Relaxed structures from a DFT study of the reaction Si2H6(g) → SiH3* + SiH3* (dissociative adsorption; SiH3 goes to the Ge atom and SiH3 to the Si atom) at neighbouring atoms of two dimers in one row (bare Si and bare Ge) on otherwise H-covered Si(001)-2×1

They can include metastable forms and reference structures, such as a clean host or a free molecule. Learned potentials proposed many of the starting structures, and made any amorphous part.

A slab (GeH52Si113), relaxed in r2SCAN+rVV10 with the first 64 atoms held:
166
Lattice="15.3748 0 0 0 15.3748 0 0 0 27.5" pbc="T T F"
H 1.922 0.789 6
H 5.766 0.789 6
H 9.609 0.789 6
H 13.453 0.789 6
H 1.922 3.055 6
H 5.766 3.055 6
H 9.609 3.055 6
H 13.453 3.055 6
H 1.922 4.633 6
H 5.766 4.633 6
H 9.609 4.633 6
H 13.453 4.633 6
H 1.922 6.899 6
H 5.766 6.899 6
H 9.609 6.899 6
H 13.453 6.899 6
H 1.922 8.476 6
H 5.766 8.476 6
H 9.609 8.476 6
H 13.453 8.476 6
H 1.922 10.742 6
H 5.766 10.742 6
H 9.609 10.742 6
H 13.453 10.742 6
H 1.922 12.32 6
H 5.766 12.32 6
H 9.609 12.32 6
H 13.453 12.32 6
H 1.922 14.586 6
H 5.766 14.586 6
H 9.609 14.586 6
H 13.453 14.586 6
Si 1.922 1.922 6.968
Si 5.766 1.922 6.968
Si 9.609 1.922 6.968
Si 13.453 1.922 6.968
Si 1.922 5.766 6.968
Si 5.766 5.766 6.968
Si 9.609 5.766 6.968
Si 13.453 5.766 6.968
Si 1.922 9.609 6.968
Si 5.766 9.609 6.968
Si 9.609 9.609 6.968
Si 13.453 9.609 6.968
Si 1.922 13.453 6.968
Si 5.766 13.453 6.968
Si 9.609 13.453 6.968
Si 13.453 13.453 6.968
Si 0 1.922 8.327
Si 3.844 1.922 8.327
Si 7.687 1.922 8.327
Si 11.531 1.922 8.327
Si 0 5.766 8.327
Si 3.844 5.766 8.327
Si 7.687 5.766 8.327
Si 11.531 5.766 8.327
Si 0 9.609 8.327
Si 3.844 9.609 8.327
Si 7.687 9.609 8.327
Si 11.531 9.609 8.327
Si 0 13.453 8.327
Si 3.844 13.453 8.327
Si 7.687 13.453 8.327
Si 11.531 13.453 8.327
Si 3.882 -0.001 9.688
Si 7.657 0 9.688
Si 11.56 0 9.687
Si 15.341 0 9.685
Si 3.87 3.842 9.68
Si 7.65 3.844 9.682
Si 11.562 3.845 9.685
Si 15.34 3.843 9.682
Si 3.877 7.687 9.682
Si 7.658 7.687 9.684
Si 11.569 7.685 9.68
Si 15.344 7.687 9.683
Si 3.876 11.533 9.682
Si 7.653 11.531 9.686
Si 11.562 11.531 9.686
Si 15.341 11.531 9.685
Si 1.918 3.84 10.958
Si 9.603 3.836 10.959
Si 1.923 7.689 10.958
Si 9.616 7.699 10.954
Si 1.923 11.533 10.957
Si 9.608 11.543 10.961
Si 1.923 15.372 10.957
Si 9.608 15.361 10.967
Si 5.757 3.832 11.117
Si 13.452 3.838 11.125
Si 5.768 7.696 11.121
Si 13.456 7.692 11.124
Si 5.76 11.543 11.124
Si 13.453 11.537 11.126
Si 5.771 15.363 11.136
Si 13.451 15.37 11.126
Si 1.92 1.918 12.274
Si 9.606 1.916 12.276
Si 1.917 5.765 12.27
Si 9.618 5.774 12.266
Si 1.927 9.611 12.275
Si 9.624 9.616 12.277
Si 9.589 13.447 12.301
Si 1.924 13.452 12.277
Si 5.765 1.918 12.528
Si 13.45 1.917 12.528
Si 5.737 5.761 12.501
Si 13.461 5.765 12.517
Si 5.769 9.618 12.517
Si 13.456 9.614 12.524
Si 13.438 13.453 12.537
Si 5.797 13.448 12.553
Si 7.76 5.713 13.741
Si 0.107 1.917 13.767
Si 3.733 1.917 13.767
Si 7.794 1.905 13.771
Si 11.419 1.909 13.769
Si 0.109 5.763 13.768
Si 3.725 5.761 13.768
Si 11.433 5.756 13.762
Si 0.111 9.614 13.764
Si 3.742 9.615 13.768
Si 11.434 9.665 13.774
Si 7.793 9.77 13.751
Si 7.812 13.369 13.827
Si 11.408 13.432 13.781
Si 0.104 13.451 13.765
Si 3.745 13.451 13.763
Si 8.473 7.742 14.641
Si 10.854 7.708 14.943
Si 0.715 3.84 14.986
Si 3.123 3.838 14.986
Si 8.417 3.827 14.991
Si 10.823 3.838 14.986
Si 0.715 7.69 14.981
Si 3.122 7.69 14.979
Si 0.719 11.533 14.988
Si 3.129 11.535 14.988
Si 10.757 11.54 15.028
Si 8.389 15.346 14.982
Si 0.718 15.37 14.986
Si 3.126 15.368 14.986
Si 10.8 15.363 14.988
Ge 8.274 11.524 15.389
H 8.02 7.754 16.341
H 11.463 11.53 16.349
H 0.183 -0.001 16.381
H 3.66 0.001 16.381
H 7.873 0.015 16.384
H 11.338 0.007 16.381
H 0.181 3.844 16.38
H 3.659 3.846 16.38
H 7.871 3.866 16.381
H 11.35 3.853 16.383
H 0.187 7.688 16.378
H 3.646 7.677 16.38
H 11.198 7.684 16.396
H 0.183 11.527 16.382
H 3.664 11.53 16.383
H 6.012 9.103 16.561
Si 7.08 8.477 17.37
H 9.777 10.005 17.987
H 6.553 7.279 18.073
Si 8.464 9.861 18.655
H 7.794 11.165 18.854
H 8.665 9.182 19.965

A slab (GeH52Si113), relaxed in r2SCAN+rVV10 with the first 64 atoms held:
166
Lattice="15.3748 0 0 0 15.3748 0 0 0 27.5" pbc="T T F"
H 1.922 0.789 6
H 5.766 0.789 6
H 9.609 0.789 6
H 13.453 0.789 6
H 1.922 3.055 6
H 5.766 3.055 6
H 9.609 3.055 6
H 13.453 3.055 6
H 1.922 4.633 6
H 5.766 4.633 6
H 9.609 4.633 6
H 13.453 4.633 6
H 1.922 6.899 6
H 5.766 6.899 6
H 9.609 6.899 6
H 13.453 6.899 6
H 1.922 8.476 6
H 5.766 8.476 6
H 9.609 8.476 6
H 13.453 8.476 6
H 1.922 10.742 6
H 5.766 10.742 6
H 9.609 10.742 6
H 13.453 10.742 6
H 1.922 12.32 6
H 5.766 12.32 6
H 9.609 12.32 6
H 13.453 12.32 6
H 1.922 14.586 6
H 5.766 14.586 6
H 9.609 14.586 6
H 13.453 14.586 6
Si 1.922 1.922 6.968
Si 5.766 1.922 6.968
Si 9.609 1.922 6.968
Si 13.453 1.922 6.968
Si 1.922 5.766 6.968
Si 5.766 5.766 6.968
Si 9.609 5.766 6.968
Si 13.453 5.766 6.968
Si 1.922 9.609 6.968
Si 5.766 9.609 6.968
Si 9.609 9.609 6.968
Si 13.453 9.609 6.968
Si 1.922 13.453 6.968
Si 5.766 13.453 6.968
Si 9.609 13.453 6.968
Si 13.453 13.453 6.968
Si 0 1.922 8.327
Si 3.844 1.922 8.327
Si 7.687 1.922 8.327
Si 11.531 1.922 8.327
Si 0 5.766 8.327
Si 3.844 5.766 8.327
Si 7.687 5.766 8.327
Si 11.531 5.766 8.327
Si 0 9.609 8.327
Si 3.844 9.609 8.327
Si 7.687 9.609 8.327
Si 11.531 9.609 8.327
Si 0 13.453 8.327
Si 3.844 13.453 8.327
Si 7.687 13.453 8.327
Si 11.531 13.453 8.327
Si 3.883 -0.001 9.688
Si 7.656 0 9.688
Si 11.56 0 9.685
Si 15.341 -0.001 9.684
Si 3.871 3.843 9.681
Si 7.65 3.845 9.683
Si 11.56 3.846 9.684
Si 15.34 3.843 9.681
Si 3.878 7.687 9.684
Si 7.657 7.687 9.685
Si 11.567 7.686 9.68
Si 15.345 7.687 9.683
Si 3.877 11.533 9.683
Si 7.653 11.531 9.687
Si 11.561 11.531 9.686
Si 15.341 11.532 9.684
Si 1.919 3.84 10.958
Si 9.602 3.838 10.96
Si 1.924 7.688 10.959
Si 9.615 7.701 10.957
Si 1.922 11.533 10.956
Si 9.608 11.543 10.963
Si 1.923 15.369 10.955
Si 9.609 15.36 10.966
Si 5.758 3.834 11.12
Si 13.451 3.838 11.121
Si 5.767 7.695 11.126
Si 13.455 7.694 11.121
Si 5.76 11.544 11.126
Si 13.453 11.538 11.123
Si 5.771 15.363 11.137
Si 13.45 15.367 11.122
Si 1.918 1.916 12.27
Si 9.607 1.916 12.273
Si 1.918 5.763 12.273
Si 9.616 5.776 12.269
Si 1.926 9.611 12.274
Si 9.62 9.616 12.283
Si 9.589 13.448 12.301
Si 1.924 13.451 12.277
Si 5.765 1.919 12.529
Si 13.448 1.915 12.52
Si 5.739 5.761 12.512
Si 13.459 5.765 12.51
Si 5.771 9.619 12.52
Si 13.455 9.617 12.52
Si 13.437 13.453 12.535
Si 5.8 13.449 12.555
Si 0.102 1.912 13.759
Si 3.73 1.913 13.764
Si 7.796 1.906 13.769
Si 11.421 1.907 13.764
Si 7.763 5.722 13.755
Si 0.103 5.763 13.763
Si 3.724 5.756 13.778
Si 11.437 5.757 13.758
Si 0.108 9.616 13.761
Si 3.741 9.616 13.767
Si 11.436 9.671 13.772
Si 7.79 9.785 13.764
Si 3.745 13.449 13.763
Si 7.815 13.367 13.828
Si 11.409 13.43 13.781
Si 0.103 13.45 13.762
Si 8.487 7.758 14.639
Si 10.869 7.712 14.939
Si 0.698 3.835 14.977
Si 3.103 3.827 14.985
Si 8.43 3.825 14.987
Si 10.833 3.837 14.98
Si 0.704 7.69 14.977
Si 3.11 7.692 14.974
Si 0.717 11.533 14.987
Si 3.126 11.535 14.989
Si 10.756 11.542 15.032
Si 8.391 15.347 14.98
Si 0.715 15.369 14.984
Si 3.123 15.366 14.985
Si 10.801 15.363 14.985
Ge 8.269 11.532 15.41
H 11.469 11.528 16.348
H 0.179 0 16.378
H 3.657 0.002 16.38
H 7.875 0.019 16.382
H 11.341 0.011 16.378
H 0.162 3.837 16.372
H 3.615 3.815 16.388
H 7.898 3.851 16.383
H 11.359 3.852 16.378
H 5.582 5.45 16.432
H 0.18 7.687 16.376
H 3.622 7.69 16.38
H 11.215 7.688 16.391
H 8.085 7.823 16.396
H 0.18 11.526 16.38
H 3.661 11.528 16.384
H 6.014 9.088 16.468
Si 6.846 8.177 17.283
Si 5.886 6.097 17.731
H 7.439 8.875 18.448
H 6.853 5.275 18.499
H 4.644 6.284 18.518

A slab (GeH52Si113), relaxed in r2SCAN+rVV10 with the first 64 atoms held:
166
Lattice="15.3748 0 0 0 15.3748 0 0 0 27.5" pbc="T T F"
H 1.922 0.789 6
H 5.766 0.789 6
H 9.609 0.789 6
H 13.453 0.789 6
H 1.922 3.055 6
H 5.766 3.055 6
H 9.609 3.055 6
H 13.453 3.055 6
H 1.922 4.633 6
H 5.766 4.633 6
H 9.609 4.633 6
H 13.453 4.633 6
H 1.922 6.899 6
H 5.766 6.899 6
H 9.609 6.899 6
H 13.453 6.899 6
H 1.922 8.476 6
H 5.766 8.476 6
H 9.609 8.476 6
H 13.453 8.476 6
H 1.922 10.742 6
H 5.766 10.742 6
H 9.609 10.742 6
H 13.453 10.742 6
H 1.922 12.32 6
H 5.766 12.32 6
H 9.609 12.32 6
H 13.453 12.32 6
H 1.922 14.586 6
H 5.766 14.586 6
H 9.609 14.586 6
H 13.453 14.586 6
Si 1.922 1.922 6.968
Si 5.766 1.922 6.968
Si 9.609 1.922 6.968
Si 13.453 1.922 6.968
Si 1.922 5.766 6.968
Si 5.766 5.766 6.968
Si 9.609 5.766 6.968
Si 13.453 5.766 6.968
Si 1.922 9.609 6.968
Si 5.766 9.609 6.968
Si 9.609 9.609 6.968
Si 13.453 9.609 6.968
Si 1.922 13.453 6.968
Si 5.766 13.453 6.968
Si 9.609 13.453 6.968
Si 13.453 13.453 6.968
Si 0 1.922 8.327
Si 3.844 1.922 8.327
Si 7.687 1.922 8.327
Si 11.531 1.922 8.327
Si 0 5.766 8.327
Si 3.844 5.766 8.327
Si 7.687 5.766 8.327
Si 11.531 5.766 8.327
Si 0 9.609 8.327
Si 3.844 9.609 8.327
Si 7.687 9.609 8.327
Si 11.531 9.609 8.327
Si 0 13.453 8.327
Si 3.844 13.453 8.327
Si 7.687 13.453 8.327
Si 11.531 13.453 8.327
Si 3.883 -0.001 9.688
Si 7.656 0 9.687
Si 11.561 0 9.685
Si 15.341 0 9.683
Si 3.871 3.843 9.68
Si 7.651 3.844 9.681
Si 11.565 3.845 9.682
Si 15.342 3.843 9.682
Si 3.878 7.688 9.683
Si 7.658 7.688 9.685
Si 11.568 7.687 9.681
Si 15.345 7.687 9.682
Si 3.876 11.533 9.683
Si 7.652 11.53 9.687
Si 11.557 11.529 9.691
Si 15.339 11.532 9.683
Si 1.92 3.842 10.959
Si 9.606 3.832 10.953
Si 1.924 7.689 10.958
Si 9.616 7.701 10.958
Si 1.92 11.535 10.954
Si 9.601 11.536 10.972
Si 1.923 15.371 10.955
Si 9.609 15.358 10.964
Si 5.758 3.834 11.117
Si 13.455 3.839 11.122
Si 5.768 7.697 11.125
Si 13.456 7.695 11.122
Si 5.76 11.545 11.125
Si 13.451 11.538 11.125
Si 5.771 15.364 11.136
Si 13.451 15.368 11.122
Si 1.92 1.918 12.271
Si 9.608 1.914 12.272
Si 1.922 5.765 12.274
Si 9.626 5.769 12.257
Si 1.921 9.614 12.27
Si 9.614 9.607 12.301
Si 9.588 13.447 12.301
Si 1.923 13.453 12.277
Si 5.766 1.921 12.528
Si 13.451 1.915 12.521
Si 5.74 5.761 12.506
Si 13.465 5.767 12.512
Si 5.769 9.622 12.521
Si 13.453 9.616 12.525
Si 13.437 13.454 12.535
Si 5.799 13.451 12.554
Si 7.77 5.722 13.732
Si 0.104 1.915 13.761
Si 3.732 1.915 13.765
Si 7.797 1.909 13.769
Si 11.423 1.906 13.763
Si 0.109 5.767 13.766
Si 3.729 5.761 13.778
Si 11.441 5.759 13.754
Si 0.109 9.616 13.763
Si 3.737 9.622 13.758
Si 11.437 9.668 13.783
Si 7.775 9.787 13.789
Si 7.814 13.372 13.826
Si 11.408 13.43 13.779
Si 0.103 13.452 13.762
Si 3.745 13.451 13.762
Si 8.482 7.75 14.633
Si 10.859 7.706 14.941
Si 0.703 3.838 14.979
Si 3.108 3.832 14.983
Si 8.435 3.833 14.977
Si 10.837 3.839 14.975
Si 0.716 7.694 14.981
Si 3.124 7.7 14.973
Si 0.717 11.535 14.986
Si 3.126 11.537 14.987
Si 10.756 11.545 15.034
Si 0.716 15.37 14.984
Si 3.125 15.368 14.984
Si 8.391 15.35 14.979
Si 10.802 15.363 14.984
Ge 8.266 11.546 15.416
H 5.595 5.559 16.299
H 7.881 7.792 16.321
H 11.474 11.541 16.347
H 0.18 0.001 16.378
H 3.658 0.003 16.379
H 7.875 0.021 16.381
H 11.341 0.01 16.377
H 0.171 3.84 16.375
H 3.622 3.819 16.387
H 7.905 3.869 16.373
H 11.357 3.855 16.375
H 0.19 7.69 16.38
H 3.658 7.714 16.371
H 11.199 7.672 16.394
H 0.18 11.529 16.379
H 3.663 11.526 16.381
Si 5.878 5.839 17.728
Si 7.43 7.594 17.799
H 6.885 8.916 18.181
H 6.456 4.641 18.38
H 4.636 6.248 18.425
H 8.691 7.309 18.522

A slab (GeH52Si113), relaxed in r2SCAN+rVV10 with the first 64 atoms held:
166
Lattice="15.3748 0 0 0 15.3748 0 0 0 27.5" pbc="T T F"
H 1.922 0.789 6
H 5.766 0.789 6
H 9.609 0.789 6
H 13.453 0.789 6
H 1.922 3.055 6
H 5.766 3.055 6
H 9.609 3.055 6
H 13.453 3.055 6
H 1.922 4.633 6
H 5.766 4.633 6
H 9.609 4.633 6
H 13.453 4.633 6
H 1.922 6.899 6
H 5.766 6.899 6
H 9.609 6.899 6
H 13.453 6.899 6
H 1.922 8.476 6
H 5.766 8.476 6
H 9.609 8.476 6
H 13.453 8.476 6
H 1.922 10.742 6
H 5.766 10.742 6
H 9.609 10.742 6
H 13.453 10.742 6
H 1.922 12.32 6
H 5.766 12.32 6
H 9.609 12.32 6
H 13.453 12.32 6
H 1.922 14.586 6
H 5.766 14.586 6
H 9.609 14.586 6
H 13.453 14.586 6
Si 1.922 1.922 6.968
Si 5.766 1.922 6.968
Si 9.609 1.922 6.968
Si 13.453 1.922 6.968
Si 1.922 5.766 6.968
Si 5.766 5.766 6.968
Si 9.609 5.766 6.968
Si 13.453 5.766 6.968
Si 1.922 9.609 6.968
Si 5.766 9.609 6.968
Si 9.609 9.609 6.968
Si 13.453 9.609 6.968
Si 1.922 13.453 6.968
Si 5.766 13.453 6.968
Si 9.609 13.453 6.968
Si 13.453 13.453 6.968
Si 0 1.922 8.327
Si 3.844 1.922 8.327
Si 7.687 1.922 8.327
Si 11.531 1.922 8.327
Si 0 5.766 8.327
Si 3.844 5.766 8.327
Si 7.687 5.766 8.327
Si 11.531 5.766 8.327
Si 0 9.609 8.327
Si 3.844 9.609 8.327
Si 7.687 9.609 8.327
Si 11.531 9.609 8.327
Si 0 13.453 8.327
Si 3.844 13.453 8.327
Si 7.687 13.453 8.327
Si 11.531 13.453 8.327
Si 3.875 0.001 9.682
Si 7.655 0 9.684
Si 11.566 0 9.682
Si 15.343 0.001 9.682
Si 3.876 3.843 9.683
Si 7.654 3.844 9.683
Si 11.566 3.843 9.68
Si 15.343 3.843 9.681
Si 3.875 7.687 9.683
Si 7.657 7.689 9.688
Si 11.559 7.688 9.687
Si 15.342 7.687 9.683
Si 3.877 11.531 9.685
Si 7.656 11.53 9.688
Si 11.56 11.53 9.687
Si 15.342 11.531 9.683
Si 1.922 0 10.957
Si 9.612 0 10.956
Si 1.922 3.843 10.957
Si 9.611 3.843 10.952
Si 1.921 7.687 10.958
Si 9.607 7.695 10.973
Si 1.922 11.531 10.958
Si 9.607 11.528 10.971
Si 5.763 0.002 11.122
Si 13.456 0.002 11.121
Si 5.763 3.843 11.124
Si 13.455 3.84 11.119
Si 5.763 7.686 11.125
Si 13.453 7.686 11.122
Si 5.765 11.529 11.13
Si 13.453 11.533 11.123
Si 1.922 1.922 12.273
Si 9.611 1.923 12.269
Si 1.92 5.764 12.273
Si 9.61 5.765 12.273
Si 1.922 9.609 12.275
Si 9.618 9.615 12.31
Si 1.921 13.453 12.273
Si 9.613 13.452 12.278
Si 5.765 1.922 12.527
Si 13.453 1.921 12.524
Si 5.757 5.765 12.525
Si 13.454 5.759 12.517
Si 5.752 9.603 12.531
Si 13.458 9.61 12.521
Si 5.759 13.457 12.524
Si 13.455 13.458 12.522
Si 0.108 1.921 13.766
Si 3.734 1.922 13.768
Si 7.798 1.926 13.762
Si 11.422 1.922 13.764
Si 7.785 5.748 13.763
Si 0.103 5.761 13.761
Si 3.729 5.765 13.77
Si 11.429 5.759 13.757
Si 0.107 9.611 13.763
Si 3.727 9.606 13.779
Si 7.77 9.592 13.782
Si 11.448 9.614 13.784
Si 0.108 13.454 13.765
Si 3.732 13.453 13.768
Si 7.786 13.479 13.756
Si 11.431 13.457 13.766
Si 8.443 7.671 14.911
Si 0.716 0 14.986
Si 3.124 0 14.987
Si 8.404 0.011 14.984
Si 10.813 0.002 14.985
Si 0.714 3.843 14.986
Si 3.123 3.842 14.988
Si 8.407 3.839 14.988
Si 10.816 3.844 14.984
Si 0.7 7.685 14.979
Si 3.103 7.683 14.987
Si 10.838 7.68 14.978
Si 0.714 11.532 14.985
Si 3.123 11.533 14.991
Ge 8.401 11.539 15.017
Si 10.858 11.54 14.995
H 5.818 9.441 16.114
H 0.179 0 16.379
H 3.659 0 16.381
H 7.867 0.008 16.376
H 11.348 0.005 16.379
H 0.177 3.844 16.378
H 3.657 3.844 16.382
H 7.871 3.836 16.381
H 11.353 3.845 16.377
H 0.167 7.685 16.374
H 3.607 7.671 16.391
H 11.35 7.66 16.38
H 0.175 11.531 16.378
H 3.655 11.538 16.386
H 11.395 11.554 16.387
H 9.299 9.576 17.202
H 6.108 7.452 17.467
Si 6.151 8.938 17.473
Si 8.229 9.714 18.225
H 5.096 9.424 18.404
H 8.143 11.136 18.646
H 8.625 8.905 19.41
